Computed properties of Cu3In4 (Cmmm)

This crystal was built from Rh3In4 (Cmmm; itself a constructed crystal) by replacing Rh by Cu.

Our DFT code relaxed the cell in r2SCAN, with our DFT code's soft PAW datasets, plane waves to 500 eV, Gaussian smearing of 0.1 eV. A copy was also relaxed with PBEsol (our DFT code) and the machine-learned potential PET-OMAD-S.

Computing times, on virtual CPUs of a shared AMD EPYC server
Method | k-points | One run
r2SCAN (our DFT code) | 7×7×8 | 53 s on 1 CPU
PBEsol (our DFT code) | 7×7×8 | 48 s on 1 CPU
OFR2 (VASP) | 7×7×8 | not given
TPSS (VASP) | 7×7×8 | not given
HSE06 (our DFT code) | 6×6×7 | 46 s on 6 CPUs
PET-OMAD-S | n/a | under 1 s on 1 CPU
One run is the wall time to compute the 7-atom cell from scratch, at fixed geometry with those k-points, plus any analysis of its bands, orbitals and charges, which differs between methods.

A machine-learned potential finds that this structure, once disturbed, distorts and gains at least 32 meV per atom. The density of states is a broadened average over interpolated bands, and can be 20% or more from the value at the Fermi level itself.

The crystal is orthorhombic (Cmmm). Its primitive cell in POSCAR format:
Cu3In4
1.0
3.2305 -4.5129 0
3.2305 4.5129 0
0 0 4.4661
Cu In
3 4
Direct
0 0 0
0.7568 0.2432 0.5
0.2432 0.7568 0.5
0 0.5 0
0.5 0 0
0.2671 0.2671 0.5
0.7329 0.7329 0.5

Property | Method and value
Formation energy (eV/atom) | r2SCAN gives 0.054, PBEsol gives 0.076, PET-OMAD-S gives 0.075
Volume per atom (Å³) | r2SCAN gives 18.60, PBEsol gives 18.29, PET-OMAD-S gives 18.29
Bulk modulus (GPa) | PBEsol gives 80, PET-OMAD-S gives 72
Density of states at E_F (states/eV per atom) | r2SCAN gives 0.30, PBEsol gives 0.32
Highest phonon at Γ (cm⁻¹) | PBEsol gives 176, PET-OMAD-S gives 174

It has no band gap in r2SCAN. It has none in HSE06 either.

At 0 K, PET-OMAD-S finds a vibration that is very soft or unstable. In r2SCAN it is unstable against its elements.